Relaxed structures from a DFT study of these cases:
- RuO4 adsorbed on a full inhibitor layer of trimethoxy(propyl)silane (bound by Si(nPr)(OMe)3 → SiC5H13O2* + CH3O*; 1.7 per nm²) on bare TiN(100)
- the reaction RuO4 → RuO3* + O* at a full inhibitor layer of trimethoxy(propyl)silane (bound by Si(nPr)(OMe)3 → SiC5H13O2* + CH3O*; 1.7 per nm²) on bare TiN(100)
- the reaction RuO4 → RuO3* + O* at a full inhibitor layer of trimethoxy(propyl)silane (bound by Si(nPr)(OMe)3 → SiC5H13O2* + CH3O*; 1.7 per nm²), less one molecule per cell, on bare TiN(100)

They can include metastable forms and reference structures, such as a clean host or a free molecule. Learned potentials proposed many of the starting structures, and made any amorphous part.

A slab (C12H32N80O10RuSi2Ti80), relaxed in r2SCAN+rVV10 with the first 80 atoms held:
217
Lattice="13.3585 0 0 0 13.3585 0 0 0 25" pbc="T T F"
N 0 0 6
N 6.679 0 6
Ti 4.676 0.668 6
Ti 11.355 0.668 6
N 2.672 1.336 6
N 9.351 1.336 6
Ti 0.668 2.004 6
Ti 7.347 2.004 6
N 5.343 2.672 6
N 12.023 2.672 6
Ti 3.34 3.34 6
Ti 10.019 3.34 6
N 1.336 4.008 6
N 8.015 4.008 6
Ti 6.011 4.676 6
Ti 12.691 4.676 6
N 4.008 5.343 6
N 10.687 5.343 6
Ti 2.004 6.011 6
Ti 8.683 6.011 6
N 0 6.679 6
N 6.679 6.679 6
Ti 4.676 7.347 6
Ti 11.355 7.347 6
N 2.672 8.015 6
N 9.351 8.015 6
Ti 0.668 8.683 6
Ti 7.347 8.683 6
N 5.343 9.351 6
N 12.023 9.351 6
Ti 3.34 10.019 6
Ti 10.019 10.019 6
N 1.336 10.687 6
N 8.015 10.687 6
Ti 6.011 11.355 6
Ti 12.691 11.355 6
N 4.008 12.023 6
N 10.687 12.023 6
Ti 2.004 12.691 6
Ti 8.683 12.691 6
Ti 0 0 8.112
Ti 6.679 0 8.112
N 4.676 0.668 8.112
N 11.355 0.668 8.112
Ti 2.672 1.336 8.112
Ti 9.351 1.336 8.112
N 0.668 2.004 8.112
N 7.347 2.004 8.112
Ti 5.343 2.672 8.112
Ti 12.023 2.672 8.112
N 3.34 3.34 8.112
N 10.019 3.34 8.112
Ti 1.336 4.008 8.112
Ti 8.015 4.008 8.112
N 6.011 4.676 8.112
N 12.691 4.676 8.112
Ti 4.008 5.343 8.112
Ti 10.687 5.343 8.112
N 2.004 6.011 8.112
N 8.683 6.011 8.112
Ti 0 6.679 8.112
Ti 6.679 6.679 8.112
N 4.676 7.347 8.112
N 11.355 7.347 8.112
Ti 2.672 8.015 8.112
Ti 9.351 8.015 8.112
N 0.668 8.683 8.112
N 7.347 8.683 8.112
Ti 5.343 9.351 8.112
Ti 12.023 9.351 8.112
N 3.34 10.019 8.112
N 10.019 10.019 8.112
Ti 1.336 10.687 8.112
Ti 8.015 10.687 8.112
N 6.011 11.355 8.112
N 12.691 11.355 8.112
Ti 4.008 12.023 8.112
Ti 10.687 12.023 8.112
N 2.004 12.691 8.112
N 8.683 12.691 8.112
Ti 11.335 0.637 10.204
Ti 4.678 0.652 10.234
N 2.667 1.329 10.239
N 9.341 1.335 10.229
Ti 0.665 2 10.209
Ti 7.334 2.006 10.214
N 5.342 2.665 10.241
N 12.028 2.662 10.229
Ti 10.023 3.333 10.226
Ti 3.367 3.362 10.213
N 1.343 4.011 10.231
N 8.001 4.004 10.239
Ti 5.972 4.675 10.211
Ti 12.691 4.69 10.213
N 10.693 5.348 10.227
Ti 2.026 6.034 10.203
Ti 8.694 6.006 10.229
N 0.015 6.689 10.239
N 6.666 6.683 10.243
Ti 4.642 7.374 10.228
Ti 11.365 7.355 10.232
N 2.671 8.021 10.24
N 9.347 8.028 10.239
Ti 0.702 8.709 10.247
Ti 7.317 8.697 10.203
N 5.34 9.348 10.235
Ti 10.047 10.042 10.212
N 1.338 10.686 10.233
N 8.009 10.688 10.237
Ti 5.958 11.348 10.208
Ti 12.692 11.342 10.226
N 4.006 12.018 10.235
Ti 2.032 12.627 10.199
Ti 8.694 12.69 10.218
N 0.009 13.354 10.234
N 4.005 5.356 10.263
N 12.033 9.347 10.256
Ti 3.35 10.012 10.274
N 10.691 12.022 10.259
N 6.68 13.346 10.254
Ti 13.333 0.004 12.217
Ti 2.639 1.324 12.208
Ti 9.445 1.319 12.222
Ti 12.051 2.683 12.214
Ti 1.348 3.973 12.211
Ti 8.042 4.091 12.221
Ti 10.659 5.256 12.213
Ti 6.667 6.662 12.217
Ti 9.264 8.013 12.219
Ti 8.057 10.687 12.21
N 4.667 0.679 12.326
Ti 5.229 2.747 12.28
N 6.022 4.685 12.332
N 1.996 6.006 12.341
Ti 0.098 6.602 12.263
N 4.696 7.335 12.324
N 0.647 8.682 12.295
Ti 12.029 9.48 12.296
N 3.346 10.008 12.307
N 10.008 10.013 12.331
N 6.035 11.364 12.329
N 12.695 11.375 12.345
N 1.99 12.727 12.295
N 8.68 12.693 12.323
Ti 6.656 13.242 12.278
N 11.366 0.683 12.35
N 0.667 1.995 12.383
N 3.314 3.326 12.352
N 10.023 3.331 12.391
N 12.694 4.656 12.363
N 8.678 6.01 12.401
N 7.357 8.681 12.374
Ti 10.665 12.036 12.538
Ti 3.992 5.358 12.562
N 11.326 7.319 12.639
N 7.375 2.024 12.665
Ti 2.666 7.991 12.669
Ti 5.419 9.349 12.692
Ti 1.324 10.718 12.677
Ti 3.985 12.067 12.678
Si 7.021 1.859 14.326
Si 11.678 7.428 14.307
Ru 3.319 10.154 14.293
O 3.977 5.338 14.39
O 13.17 6.726 14.433
O 2.681 8.191 14.402
O 5.269 9.461 14.43
O 1.39 10.776 14.43
O 10.593 12.01 14.398
O 3.95 12.082 14.441
O 6.799 0.228 14.504
O 5.551 2.624 14.479
O 11.846 9.06 14.519
H 9.728 1.133 14.559
H 8.907 8.002 14.667
H 8.614 11.712 14.886
H 4.074 1.319 15.143
H 10.993 3.226 15.093
H 10.188 5.695 15.115
H 4.974 6.976 15.149
H 9.681 10.306 15.106
H 8.537 3.54 15.161
C 9.626 11.399 15.187
H 3.739 3.086 15.282
H 1.591 6.326 15.344
C 4.488 2.302 15.39
H 0.389 4.991 15.389
C 4.641 5.972 15.439
H 6.356 11.783 15.382
C 9.569 1.66 15.515
C 8.294 2.522 15.502
H 7.744 5.966 15.451
C 0.54 6.071 15.474
C 10.457 6.693 15.494
C 9.191 7.55 15.632
H 12.372 10.723 15.589
C 12.407 9.645 15.713
C 6.462 12.825 15.68
H 11.708 1.783 15.836
C 10.834 2.438 15.838
H 5.506 5.369 15.752
H 0.086 9.333 15.822
C 7.992 6.775 16.145
H 5.504 13.151 16.078
H 9.44 0.836 16.222
H 7.114 7.417 16.236
H 9.756 11.671 16.245
H 3.971 6.084 16.301
H 9.404 8.404 16.28
H 4.868 2.297 16.415
H 0.191 6.414 16.45
H 7.259 12.941 16.418
H 7.896 2.646 16.515
H 10.906 6.516 16.479
H 11.799 9.341 16.571
H 10.765 2.919 16.818
H 8.201 6.325 17.119

A slab (C12H32N80O10RuSi2Ti80), relaxed in r2SCAN+rVV10 with the first 80 atoms held:
217
Lattice="13.3585 0 0 0 13.3585 0 0 0 25" pbc="T T F"
N 0 0 6
N 6.679 0 6
Ti 4.676 0.668 6
Ti 11.355 0.668 6
N 2.672 1.336 6
N 9.351 1.336 6
Ti 0.668 2.004 6
Ti 7.347 2.004 6
N 5.343 2.672 6
N 12.023 2.672 6
Ti 3.34 3.34 6
Ti 10.019 3.34 6
N 1.336 4.008 6
N 8.015 4.008 6
Ti 6.011 4.676 6
Ti 12.691 4.676 6
N 4.008 5.343 6
N 10.687 5.343 6
Ti 2.004 6.011 6
Ti 8.683 6.011 6
N 0 6.679 6
N 6.679 6.679 6
Ti 4.676 7.347 6
Ti 11.355 7.347 6
N 2.672 8.015 6
N 9.351 8.015 6
Ti 0.668 8.683 6
Ti 7.347 8.683 6
N 5.343 9.351 6
N 12.023 9.351 6
Ti 3.34 10.019 6
Ti 10.019 10.019 6
N 1.336 10.687 6
N 8.015 10.687 6
Ti 6.011 11.355 6
Ti 12.691 11.355 6
N 4.008 12.023 6
N 10.687 12.023 6
Ti 2.004 12.691 6
Ti 8.683 12.691 6
Ti 0 0 8.112
Ti 6.679 0 8.112
N 4.676 0.668 8.112
N 11.355 0.668 8.112
Ti 2.672 1.336 8.112
Ti 9.351 1.336 8.112
N 0.668 2.004 8.112
N 7.347 2.004 8.112
Ti 5.343 2.672 8.112
Ti 12.023 2.672 8.112
N 3.34 3.34 8.112
N 10.019 3.34 8.112
Ti 1.336 4.008 8.112
Ti 8.015 4.008 8.112
N 6.011 4.676 8.112
N 12.691 4.676 8.112
Ti 4.008 5.343 8.112
Ti 10.687 5.343 8.112
N 2.004 6.011 8.112
N 8.683 6.011 8.112
Ti 0 6.679 8.112
Ti 6.679 6.679 8.112
N 4.676 7.347 8.112
N 11.355 7.347 8.112
Ti 2.672 8.015 8.112
Ti 9.351 8.015 8.112
N 0.668 8.683 8.112
N 7.347 8.683 8.112
Ti 5.343 9.351 8.112
Ti 12.023 9.351 8.112
N 3.34 10.019 8.112
N 10.019 10.019 8.112
Ti 1.336 10.687 8.112
Ti 8.015 10.687 8.112
N 6.011 11.355 8.112
N 12.691 11.355 8.112
Ti 4.008 12.023 8.112
Ti 10.687 12.023 8.112
N 2.004 12.691 8.112
N 8.683 12.691 8.112
Ti 11.335 0.637 10.205
Ti 4.677 0.652 10.233
N 2.666 1.329 10.239
N 9.341 1.335 10.228
Ti 0.665 1.999 10.209
Ti 7.333 2.006 10.216
N 5.341 2.665 10.241
N 12.028 2.661 10.229
Ti 10.024 3.333 10.225
Ti 3.365 3.36 10.213
N 1.343 4.011 10.232
N 8.002 4.004 10.237
Ti 5.973 4.676 10.209
Ti 12.692 4.69 10.214
N 10.693 5.348 10.228
Ti 2.025 6.034 10.206
Ti 8.693 6.005 10.229
N 0.015 6.688 10.241
N 6.667 6.683 10.241
Ti 4.643 7.377 10.229
Ti 11.365 7.354 10.229
N 2.67 8.021 10.24
N 9.348 8.028 10.241
Ti 0.702 8.709 10.249
Ti 7.317 8.696 10.202
N 5.341 9.349 10.235
Ti 10.048 10.042 10.211
N 1.337 10.685 10.234
N 8.009 10.687 10.236
Ti 5.958 11.348 10.207
Ti 12.693 11.341 10.228
N 4.005 12.018 10.234
Ti 2.031 12.628 10.2
Ti 8.694 12.69 10.216
N 0.009 13.353 10.235
N 4.005 5.356 10.261
N 12.033 9.347 10.258
Ti 3.348 10.013 10.266
N 10.691 12.022 10.258
N 6.68 13.346 10.254
Ti 13.331 0.002 12.219
Ti 2.639 1.325 12.209
Ti 9.446 1.318 12.221
Ti 12.05 2.683 12.215
Ti 1.348 3.972 12.214
Ti 8.042 4.09 12.219
Ti 10.659 5.255 12.215
Ti 6.668 6.663 12.218
Ti 9.263 8.014 12.22
Ti 8.057 10.687 12.21
N 4.667 0.68 12.325
Ti 5.23 2.745 12.28
N 6.024 4.684 12.32
Ti 0.1 6.602 12.268
N 4.696 7.342 12.313
N 0.647 8.682 12.296
Ti 12.028 9.479 12.299
N 3.349 10.008 12.308
N 10.008 10.01 12.329
N 6.035 11.365 12.327
N 12.693 11.373 12.347
N 1.988 12.726 12.294
N 8.679 12.693 12.319
Ti 6.655 13.242 12.276
N 11.366 0.681 12.354
N 0.666 1.994 12.383
N 3.314 3.327 12.358
N 10.022 3.33 12.391
N 12.694 4.656 12.365
N 2 6.004 12.354
N 8.678 6.009 12.399
N 7.358 8.681 12.375
Ti 3.992 5.358 12.536
Ti 10.663 12.035 12.538
N 11.32 7.314 12.649
N 7.375 2.024 12.66
Ti 2.67 7.992 12.672
Ti 5.421 9.351 12.687
Ti 1.328 10.716 12.681
Ti 3.982 12.066 12.677
Si 7.026 1.859 14.323
Si 11.675 7.422 14.316
Ru 3.305 10.167 14.294
O 4.097 5.364 14.38
O 13.181 6.741 14.433
O 2.688 8.199 14.403
O 5.256 9.474 14.422
O 1.378 10.781 14.437
O 10.569 11.995 14.397
O 3.938 12.093 14.44
O 6.8 0.228 14.5
O 5.561 2.631 14.476
O 11.832 9.056 14.523
H 9.72 1.096 14.558
H 6.067 5.757 14.849
H 8.69 7.55 14.777
H 8.583 11.66 14.834
H 11.024 3.167 15.078
H 8.568 3.525 15.138
H 9.671 10.276 15.087
H 4.059 1.369 15.164
H 10.314 5.626 15.243
C 5.04 5.981 15.199
H 4.9 7.069 15.21
C 9.593 11.369 15.163
H 3.777 3.145 15.308
H 1.606 6.202 15.268
C 4.504 2.34 15.404
H 6.338 11.789 15.379
C 9.569 1.633 15.51
C 8.309 2.515 15.491
H 0.277 5.004 15.456
C 0.543 6.066 15.467
C 10.518 6.663 15.555
H 12.348 10.724 15.591
C 9.196 7.415 15.745
C 12.388 9.646 15.718
C 6.458 12.829 15.678
H 11.709 1.718 15.838
C 10.848 2.39 15.83
H 0.068 9.339 15.828
H 9.399 8.422 16.118
H 5.506 13.167 16.08
H 9.426 0.815 16.222
H 4.965 5.598 16.226
H 9.687 11.646 16.222
H 8.006 5.699 16.321
H 4.901 2.322 16.423
H 0.295 6.497 16.438
H 7.26 12.935 16.412
H 7.915 2.655 16.504
H 11.035 6.571 16.52
H 11.78 9.34 16.576
C 8.238 6.701 16.689
H 10.784 2.882 16.804
H 7.299 7.249 16.786
H 8.681 6.597 17.683

A slab (C12H32N80O10RuSi2Ti80), relaxed in r2SCAN+rVV10 with the first 80 atoms held:
217
Lattice="13.3585 0 0 0 13.3585 0 0 0 25" pbc="T T F"
N 0 0 6
N 6.679 0 6
Ti 4.676 0.668 6
Ti 11.355 0.668 6
N 2.672 1.336 6
N 9.351 1.336 6
Ti 0.668 2.004 6
Ti 7.347 2.004 6
N 5.343 2.672 6
N 12.023 2.672 6
Ti 3.34 3.34 6
Ti 10.019 3.34 6
N 1.336 4.008 6
N 8.015 4.008 6
Ti 6.011 4.676 6
Ti 12.691 4.676 6
N 4.008 5.343 6
N 10.687 5.343 6
Ti 2.004 6.011 6
Ti 8.683 6.011 6
N 0 6.679 6
N 6.679 6.679 6
Ti 4.676 7.347 6
Ti 11.355 7.347 6
N 2.672 8.015 6
N 9.351 8.015 6
Ti 0.668 8.683 6
Ti 7.347 8.683 6
N 5.343 9.351 6
N 12.023 9.351 6
Ti 3.34 10.019 6
Ti 10.019 10.019 6
N 1.336 10.687 6
N 8.015 10.687 6
Ti 6.011 11.355 6
Ti 12.691 11.355 6
N 4.008 12.023 6
N 10.687 12.023 6
Ti 2.004 12.691 6
Ti 8.683 12.691 6
Ti 0 0 8.112
Ti 6.679 0 8.112
N 4.676 0.668 8.112
N 11.355 0.668 8.112
Ti 2.672 1.336 8.112
Ti 9.351 1.336 8.112
N 0.668 2.004 8.112
N 7.347 2.004 8.112
Ti 5.343 2.672 8.112
Ti 12.023 2.672 8.112
N 3.34 3.34 8.112
N 10.019 3.34 8.112
Ti 1.336 4.008 8.112
Ti 8.015 4.008 8.112
N 6.011 4.676 8.112
N 12.691 4.676 8.112
Ti 4.008 5.343 8.112
Ti 10.687 5.343 8.112
N 2.004 6.011 8.112
N 8.683 6.011 8.112
Ti 0 6.679 8.112
Ti 6.679 6.679 8.112
N 4.676 7.347 8.112
N 11.355 7.347 8.112
Ti 2.672 8.015 8.112
Ti 9.351 8.015 8.112
N 0.668 8.683 8.112
N 7.347 8.683 8.112
Ti 5.343 9.351 8.112
Ti 12.023 9.351 8.112
N 3.34 10.019 8.112
N 10.019 10.019 8.112
Ti 1.336 10.687 8.112
Ti 8.015 10.687 8.112
N 6.011 11.355 8.112
N 12.691 11.355 8.112
Ti 4.008 12.023 8.112
Ti 10.687 12.023 8.112
N 2.004 12.691 8.112
N 8.683 12.691 8.112
Ti 11.368 0.63 10.199
Ti 4.628 0.655 10.246
N 2.671 1.336 10.238
N 9.354 1.332 10.23
Ti 0.698 1.942 10.205
Ti 7.329 1.998 10.234
N 12.038 2.662 10.24
Ti 3.353 3.334 10.226
Ti 10.014 3.336 10.225
N 1.333 3.992 10.239
N 8 4.002 10.234
Ti 5.978 4.68 10.211
Ti 12.694 4.695 10.217
N 10.692 5.346 10.234
Ti 2.012 6.009 10.213
Ti 8.689 6.006 10.228
N 0.01 6.686 10.239
N 6.676 6.682 10.226
Ti 4.665 7.323 10.197
Ti 11.364 7.344 10.194
N 2.673 8.028 10.234
N 9.364 8.022 10.24
Ti 0.656 8.703 10.239
Ti 7.36 8.683 10.217
N 5.337 9.352 10.235
Ti 10.051 10.042 10.214
Ti 3.316 10.07 10.204
N 1.332 10.689 10.233
N 8.011 10.688 10.232
Ti 5.982 11.389 10.22
Ti 12.72 11.376 10.22
N 4.001 12.026 10.237
Ti 8.695 12.69 10.205
N 0.004 13.355 10.239
N 6.672 0.005 10.257
N 5.339 2.664 10.257
N 3.999 5.34 10.262
N 12.027 9.362 10.258
N 10.693 12.022 10.261
Ti 2.006 12.681 10.272
Ti 9.438 1.334 12.213
Ti 12.037 2.696 12.214
Ti 1.341 3.994 12.218
Ti 8.047 4.097 12.214
Ti 10.669 5.26 12.224
Ti 6.659 6.682 12.211
Ti 2.697 8.019 12.205
Ti 9.256 8.02 12.232
Ti 5.376 9.359 12.212
Ti 8.043 10.669 12.213
N 4.694 0.673 12.306
N 0.652 2.026 12.318
Ti 5.235 2.753 12.297
N 6.02 4.693 12.323
Ti 0.107 6.606 12.279
N 4.681 7.376 12.322
N 0.675 8.675 12.324
Ti 12.026 9.472 12.29
N 3.356 9.984 12.297
N 10.007 10 12.323
N 12.672 11.338 12.322
N 1.991 12.703 12.305
N 8.667 12.696 12.292
Ti 6.655 13.233 12.293
N 11.35 0.681 12.354
N 3.32 3.346 12.366
N 10.022 3.34 12.387
N 12.694 4.66 12.363
N 2.007 6.017 12.361
N 8.677 6.015 12.396
N 7.344 8.682 12.397
N 6.02 11.334 12.366
Ti 3.986 5.393 12.525
Ti 10.635 12.022 12.513
N 7.379 2.03 12.633
Ti 13.279 0.009 12.664
Ti 2.662 1.363 12.681
N 11.319 7.313 12.714
Ti 1.358 10.636 12.677
Ti 4.008 11.994 12.692
Si 7.089 1.894 14.311
Ru 2.056 12.559 14.29
O 2.646 1.172 14.414
O 4.104 5.525 14.393
Si 11.732 7.478 14.362
O 1.419 10.631 14.437
O 10.427 11.963 14.364
O 0.119 13.256 14.392
O 6.853 0.262 14.51
H 9.744 1.024 14.469
O 5.65 2.684 14.502
O 13.24 6.759 14.466
O 11.899 9.114 14.528
O 3.983 11.938 14.451
H 8.422 11.621 14.682
H 8.744 7.401 14.811
H 5.361 7.067 14.943
H 11.145 3.079 14.968
H 6.084 5.434 14.974
H 1.275 8.201 15.041
H 9.503 10.237 14.995
H 8.726 3.512 15.054
H 1.802 6.489 15.134
C 9.417 11.331 15.066
C 5.156 6.004 15.16
C 0.977 7.181 15.303
C 9.654 1.582 15.416
C 8.433 2.52 15.431
H 10.526 5.659 15.413
H 12.178 10.928 15.44
H 4.147 3.592 15.545
H 11.813 1.556 15.595
H 6.466 11.926 15.603
C 10.985 2.264 15.685
C 4.837 2.765 15.692
C 10.627 6.729 15.653
C 12.224 9.877 15.712
C 6.376 13.004 15.72
H 4.27 1.845 15.807
C 9.242 7.366 15.792
H 5.324 13.232 15.865
H 13.231 9.64 16.043
H 9.494 0.773 16.134
H 9.347 8.405 16.117
H 9.439 11.607 16.131
H 4.929 5.926 16.232
H 8.188 5.584 16.43
H 0.671 7.141 16.351
H 8.084 2.688 16.455
H 11.488 9.649 16.488
H 5.483 2.959 16.552
H 11.15 6.752 16.619
H 6.99 13.342 16.56
H 11.007 2.708 16.685
C 8.342 6.613 16.763
H 7.363 7.088 16.851
H 8.792 6.575 17.758

A slab (C12H32N80O10RuSi2Ti80), relaxed in r2SCAN+rVV10 with the first 80 atoms held:
217
Lattice="13.3585 0 0 0 13.3585 0 0 0 25" pbc="T T F"
N 0 0 6
N 6.679 0 6
Ti 4.676 0.668 6
Ti 11.355 0.668 6
N 2.672 1.336 6
N 9.351 1.336 6
Ti 0.668 2.004 6
Ti 7.347 2.004 6
N 5.343 2.672 6
N 12.023 2.672 6
Ti 3.34 3.34 6
Ti 10.019 3.34 6
N 1.336 4.008 6
N 8.015 4.008 6
Ti 6.011 4.676 6
Ti 12.691 4.676 6
N 4.008 5.343 6
N 10.687 5.343 6
Ti 2.004 6.011 6
Ti 8.683 6.011 6
N 0 6.679 6
N 6.679 6.679 6
Ti 4.676 7.347 6
Ti 11.355 7.347 6
N 2.672 8.015 6
N 9.351 8.015 6
Ti 0.668 8.683 6
Ti 7.347 8.683 6
N 5.343 9.351 6
N 12.023 9.351 6
Ti 3.34 10.019 6
Ti 10.019 10.019 6
N 1.336 10.687 6
N 8.015 10.687 6
Ti 6.011 11.355 6
Ti 12.691 11.355 6
N 4.008 12.023 6
N 10.687 12.023 6
Ti 2.004 12.691 6
Ti 8.683 12.691 6
Ti 0 0 8.112
Ti 6.679 0 8.112
N 4.676 0.668 8.112
N 11.355 0.668 8.112
Ti 2.672 1.336 8.112
Ti 9.351 1.336 8.112
N 0.668 2.004 8.112
N 7.347 2.004 8.112
Ti 5.343 2.672 8.112
Ti 12.023 2.672 8.112
N 3.34 3.34 8.112
N 10.019 3.34 8.112
Ti 1.336 4.008 8.112
Ti 8.015 4.008 8.112
N 6.011 4.676 8.112
N 12.691 4.676 8.112
Ti 4.008 5.343 8.112
Ti 10.687 5.343 8.112
N 2.004 6.011 8.112
N 8.683 6.011 8.112
Ti 0 6.679 8.112
Ti 6.679 6.679 8.112
N 4.676 7.347 8.112
N 11.355 7.347 8.112
Ti 2.672 8.015 8.112
Ti 9.351 8.015 8.112
N 0.668 8.683 8.112
N 7.347 8.683 8.112
Ti 5.343 9.351 8.112
Ti 12.023 9.351 8.112
N 3.34 10.019 8.112
N 10.019 10.019 8.112
Ti 1.336 10.687 8.112
Ti 8.015 10.687 8.112
N 6.011 11.355 8.112
N 12.691 11.355 8.112
Ti 4.008 12.023 8.112
Ti 10.687 12.023 8.112
N 2.004 12.691 8.112
N 8.683 12.691 8.112
Ti 11.335 0.639 10.203
Ti 4.677 0.653 10.234
N 2.667 1.329 10.24
N 9.341 1.335 10.227
Ti 0.665 1.999 10.211
Ti 7.334 2.006 10.218
N 5.342 2.666 10.242
N 12.029 2.662 10.23
Ti 10.025 3.333 10.227
Ti 3.367 3.362 10.214
N 1.343 4.01 10.231
N 8.002 4.005 10.238
Ti 5.972 4.676 10.212
Ti 12.691 4.689 10.212
N 10.693 5.349 10.226
Ti 2.026 6.034 10.205
Ti 8.693 6.007 10.229
N 0.015 6.688 10.242
N 6.666 6.683 10.243
Ti 4.642 7.373 10.229
Ti 11.365 7.356 10.233
N 2.671 8.021 10.241
N 9.347 8.028 10.238
Ti 0.703 8.71 10.248
Ti 7.317 8.696 10.202
N 5.341 9.348 10.235
Ti 10.048 10.041 10.213
N 1.338 10.686 10.233
N 8.009 10.687 10.236
Ti 5.958 11.347 10.207
Ti 12.693 11.342 10.227
N 4.006 12.018 10.235
Ti 2.032 12.627 10.199
Ti 8.693 12.69 10.217
N 0.009 13.354 10.234
N 4.005 5.356 10.265
N 12.034 9.348 10.256
Ti 3.35 10.013 10.272
N 10.691 12.023 10.258
N 6.68 13.346 10.254
Ti 13.331 0.003 12.217
Ti 2.64 1.323 12.208
Ti 9.445 1.32 12.22
Ti 12.05 2.684 12.218
Ti 1.348 3.972 12.21
Ti 8.044 4.091 12.219
Ti 10.66 5.257 12.212
Ti 6.667 6.661 12.217
Ti 9.264 8.012 12.219
Ti 8.058 10.687 12.21
N 4.667 0.68 12.326
Ti 5.232 2.748 12.281
N 6.022 4.685 12.333
N 1.995 6.005 12.343
Ti 0.094 6.6 12.266
N 4.696 7.335 12.326
N 0.647 8.682 12.297
Ti 12.03 9.481 12.295
N 3.346 10.006 12.306
N 10.008 10.012 12.329
N 6.035 11.364 12.328
N 12.696 11.376 12.348
N 1.99 12.727 12.297
N 8.679 12.693 12.318
Ti 6.653 13.243 12.277
N 11.367 0.683 12.352
N 0.667 1.994 12.381
N 3.316 3.327 12.353
N 10.022 3.332 12.39
N 12.693 4.654 12.354
N 8.679 6.011 12.4
N 7.356 8.681 12.372
Ti 10.665 12.037 12.531
Ti 3.993 5.358 12.569
N 11.328 7.317 12.645
N 7.376 2.025 12.662
Ti 2.663 7.991 12.67
Ti 5.418 9.35 12.691
Ti 1.327 10.72 12.682
Ti 3.986 12.065 12.679
Si 7.028 1.856 14.325
Si 11.672 7.437 14.314
Ru 3.328 10.159 14.294
O 3.968 5.336 14.395
O 13.145 6.697 14.446
O 2.678 8.203 14.401
O 5.274 9.462 14.432
O 1.4 10.78 14.436
O 10.575 12.011 14.393
O 3.959 12.085 14.443
O 6.796 0.225 14.499
H 9.676 1.04 14.516
O 5.561 2.625 14.485
O 11.853 9.069 14.517
H 8.96 8.129 14.603
H 8.589 11.624 14.795
H 11.013 3.13 15.039
H 4.095 1.301 15.138
H 10.123 5.745 15.1
H 1.493 5.81 15.138
H 8.593 3.5 15.164
H 4.877 6.997 15.209
H 9.721 10.301 15.15
C 9.601 11.39 15.164
H 3.741 3.063 15.282
H 7.673 6.099 15.271
C 4.497 2.287 15.391
H 6.375 11.776 15.379
C 9.572 1.582 15.471
C 8.326 2.486 15.494
C 4.544 5.99 15.484
C 0.602 6.286 15.55
C 10.408 6.738 15.481
H 11.73 1.623 15.642
C 9.162 7.631 15.567
H 12.267 10.754 15.6
C 10.882 2.304 15.746
C 12.387 9.68 15.71
C 6.477 12.819 15.677
H 0.089 9.452 15.795
H 5.396 5.406 15.863
C 7.895 6.904 15.979
H 7.041 7.583 15.992
H 0.92 7.157 16.121
H 5.522 13.137 16.087
H 9.438 0.765 16.185
H 0.043 5.584 16.174
H 9.653 11.728 16.209
H 3.811 6.097 16.294
H 9.363 8.46 16.251
H 4.873 2.283 16.417
H 7.282 12.94 16.406
H 7.945 2.603 16.515
H 10.821 6.559 16.48
H 11.821 9.321 16.576
H 10.899 2.726 16.754
H 8.001 6.454 16.969
